Relaxed surfaces of Tl5ITe2 (I4/mcm)

Miller indices refer to the conventional cell with roughly a = 9.0 Å, c = 13.4 Å. A slab's termination, or an adsorbate's site, needn't be the most stable one. Unless it was free, the lattice is the bulk crystal's, which may come from another functional.

A (001) slab (4 I, 8 Te and 20 Tl atoms), relaxed in r2SCAN+rVV10 with the first 10 atoms held:
32
Lattice="9.0493 0 0 0 9.0493 0 0 0 27.8075" pbc="T T F"
Tl 3.219 1.305 12.554
Tl 7.744 3.219 12.554
Tl 1.305 5.83 12.554
Tl 5.83 7.744 12.554
I 0 0 13.904
I 4.525 4.525 13.904
Tl 5.83 1.305 15.253
Tl 1.305 3.219 15.253
Tl 7.744 5.83 15.253
Tl 3.219 7.744 15.253
I 0 0 7.241
Tl 3.086 1.139 8.549
Tl 7.91 3.086 8.549
Tl 1.139 5.964 8.549
Tl 5.964 7.91 8.549
Tl 4.525 4.525 10.354
Tl 0 0 10.58
Te 5.968 1.46 10.579
Te 1.46 3.082 10.579
Te 7.59 5.968 10.579
Te 3.082 7.59 10.579
Te 3.065 1.443 17.229
Te 7.606 3.065 17.229
Tl 4.525 4.525 17.227
Te 1.443 5.984 17.229
Te 5.984 7.606 17.229
Tl 0 0 17.454
Tl 5.664 1.439 19.258
Tl 1.439 3.385 19.258
Tl 7.61 5.664 19.258
Tl 3.385 7.61 19.258
I 4.525 4.525 20.566

A (001) slab (4 I, 8 Te and 20 Tl atoms), relaxed in r2SCAN+rVV10 with the first 16 atoms held:
32
Lattice="9.0493 0 0 0 9.0493 0 0 0 26.4582" pbc="T T F"
Tl 0 0 10.552
Te 3.085 1.44 10.552
Te 7.61 3.085 10.552
Tl 4.525 4.525 10.552
Te 1.44 5.964 10.552
Te 5.964 7.61 10.552
Tl 5.83 1.305 12.554
Tl 1.305 3.219 12.554
Tl 7.744 5.83 12.554
Tl 3.219 7.744 12.554
I 0 0 13.904
I 4.525 4.525 13.904
Tl 3.219 1.305 15.253
Tl 7.744 3.219 15.253
Tl 1.305 5.83 15.253
Tl 5.83 7.744 15.253
I 0 0 7.307
I 4.525 4.525 7.307
Tl 5.89 1.365 8.4
Tl 1.365 3.16 8.4
Tl 7.684 5.89 8.4
Tl 3.16 7.684 8.4
Tl 0 0 17.215
Tl 4.525 4.525 17.215
Te 5.965 1.441 17.361
Te 1.441 3.084 17.361
Te 7.609 5.965 17.361
Te 3.084 7.609 17.361
Tl 3.27 1.255 19.225
Tl 7.794 3.27 19.225
Tl 1.255 5.78 19.225
Tl 5.78 7.794 19.225

A (101) slab (8 I, 16 Te and 40 Tl atoms), relaxed in r2SCAN+rVV10:
64
Lattice="9.2675 0 0 -0.4311 15.795 0 0 0 29.4779" pbc="T T F"
Tl 8.618 15.703 7.27
Tl 8.725 4.351 7.378
Tl 3.912 12.173 7.4
Te 2.209 5.523 8.462
Te 6.668 13.504 8.516
Tl 0.824 8.354 8.809
I 1.909 14.481 8.949
Tl 5.569 0.542 8.986
I 6.874 6.639 8.992
Te 8.581 2.028 9.725
Tl 2.505 2.566 9.653
Tl 6.897 10.36 9.691
Te 3.728 10.042 9.797
Tl 5.748 3.651 10.886
Tl 3.769 6.831 10.865
Tl 0.877 11.415 10.877
Tl 0.019 5.24 10.968
Tl 4.36 13.152 11.016
Tl 8.107 14.688 11.097
Te 0.832 8.253 12.145
Te 5.687 0.428 12.227
Tl 2.489 0.126 12.546
Tl 6.905 7.948 12.499
I 2.485 3.825 12.831
I 6.791 11.733 12.856
Tl 3.677 9.786 13.137
Tl 8.554 1.95 13.169
Te 7.05 4.769 13.59
Te 2.214 12.658 13.569
Tl 4.327 6.453 14.695
Tl -0.012 10.349 14.689
Tl 8.772 14.349 14.694
Tl 4.862 2.492 14.789
Tl 0.523 6.388 14.783
Tl 4.914 14.287 14.784
Te 2.636 0.183 15.909
Te 7.067 8.071 15.888
Tl 1.172 3.054 16.341
Tl 5.563 10.891 16.309
I 7.326 1.108 16.622
I 2.364 9.016 16.647
Tl 2.36 12.715 16.932
Tl 7.212 4.893 16.979
Te 4.017 4.588 17.333
Te 8.43 12.413 17.251
Tl 5.579 13.948 18.381
Tl 4.83 7.601 18.51
Tl 0.059 15.484 18.462
Tl 3.972 1.426 18.601
Tl 1.08 6.01 18.613
Tl 8.369 9.19 18.592
Te 1.122 2.799 19.681
Tl 7.22 2.481 19.787
Tl 2.344 10.275 19.825
Te 5.536 10.813 19.753
I 7.243 6.202 20.485
Tl 8.548 12.299 20.492
I 2.509 14.155 20.529
Tl 4.025 4.487 20.669
Te 2.64 7.318 21.016
Te 7.018 15.132 20.962
Tl 0.937 0.668 22.078
Tl 5.391 8.49 22.1
Tl 5.067 12.932 22.208

A (112) slab (6 I, 12 Te and 30 Tl atoms), relaxed in r2SCAN+rVV10:
48
Lattice="9.2675 0 0 0 12.7977 0 0 0 28.2861" pbc="T T F"
Tl 9.152 0.054 7.253
Te 8.67 3.087 8.114
Tl 2.471 3.299 8.115
Tl 5.876 5.024 8.218
Tl 5.727 1.425 8.311
I 2.435 6.431 9.303
Tl 4.618 9.565 9.389
I 2.424 12.77 9.361
Te 7.197 7.528 9.63
Tl 0.471 9.432 9.635
Te 7.248 11.697 9.613
Tl 8.729 5.055 10.855
Tl 8.67 1.411 10.959
Te 5.721 3.21 11.027
Tl 2.549 3.205 11.547
Tl 4.851 6.412 11.739
Tl 4.872 12.776 11.79
Tl 7.264 9.57 12.318
Te 4.094 9.592 12.701
Tl 1.197 11.44 12.737
Tl 1.221 7.749 12.769
I 7.274 0.014 14.143
Te 2.64 1.149 14.143
Tl 9.137 3.227 14.064
Te 2.64 5.239 14.143
I 7.274 6.384 14.143
Tl 5.411 3.227 14.222
Tl 4.06 7.749 15.517
Tl 4.083 11.44 15.549
Te 1.186 9.592 15.585
Tl 7.284 9.57 15.969
Tl 0.429 6.412 16.547
Tl 0.408 12.776 16.496
Tl 2.732 3.205 16.739
Tl 5.878 1.411 17.327
Te 8.827 3.21 17.26
Tl 5.819 5.055 17.431
Te 7.351 7.528 18.656
Tl 4.809 9.432 18.651
Te 7.3 11.697 18.673
Tl 0.662 9.565 18.897
I 2.856 12.77 18.926
I 2.845 6.431 18.983
Tl 8.821 1.425 19.975
Tl 8.672 5.024 20.068
Te 5.877 3.087 20.172
Tl 2.809 3.299 20.171
Tl 5.396 0.054 21.033

A (114) slab (8 I, 16 Te and 40 Tl atoms), relaxed in r2SCAN+rVV10 with the first 24 atoms held:
64
Lattice="12.7977 0 0 6.3988 14.4472 0 0 0 27.712" pbc="T T F"
Tl 5.046 9.985 11.604
Tl 14.151 9.985 11.604
Tl 3.199 0.823 11.883
Te 9.598 5.191 11.855
Tl 9.598 8.349 12.461
Te 5.235 3.387 12.8
Te 13.961 3.387 12.8
Tl 15.997 12.872 13.138
Te 9.598 1.584 13.744
Tl 3.199 5.952 13.717
Tl 7.752 11.237 13.995
Tl 11.444 11.237 13.995
Tl 6.399 0.553 14.284
Tl 12.798 0.553 14.284
I 6.399 7.777 14.284
I 12.798 7.777 14.284
Tl 7.752 4.316 14.574
Tl 11.444 4.316 14.574
Te 9.598 13.97 14.824
Tl 15.997 9.602 14.852
Tl 3.199 2.681 15.43
Te 13.961 12.166 15.769
Te 18.033 12.166 15.769
Tl 9.598 7.204 16.108
Tl 9.561 9.753 7.336
Te 9.602 12.786 8.018
Tl 14.161 7.99 8.131
Tl 4.908 8.313 8.169
Tl 6.559 11.91 8.198
Tl 12.65 11.877 8.164
I 12.775 4.704 8.363
Tl 9.821 6.52 8.877
Te 15.977 10.861 9.069
Te 7.511 9.135 9.848
Te 11.672 9.111 9.803
Tl 16.04 13.823 9.819
Tl 2.995 4.012 10.133
Te 3.217 7.18 10.779
Tl 9.59 11.681 10.841
Tl 11.498 2.528 10.908
Tl 7.812 2.412 11.122
I 12.858 13.4 11.149
Tl 6.41 6.142 11.192
I 6.376 13.414 11.173
Tl 12.795 6.216 11.319
Tl 9.601 0.338 16.733
Tl 5.226 5.555 16.713
Tl 14.017 5.556 16.688
Te 9.673 10.297 16.7
I 6.383 2.101 17.278
I 12.794 2.091 17.258
Tl 6.491 9.347 17.258
Tl 12.694 9.613 17.419
Tl 11.406 13.312 17.461
Tl 7.702 13.16 17.615
Te 16.054 8.063 17.704
Tl 9.594 4.032 17.891
Tl 16.184 11.351 18.352
Te 11.706 6.419 18.544
Te 7.518 6.446 18.647
Tl 9.508 8.743 19.659
Tl 13.906 7.964 20.083
I 6.346 10.747 20.259
Tl 5.146 7.691 20.397
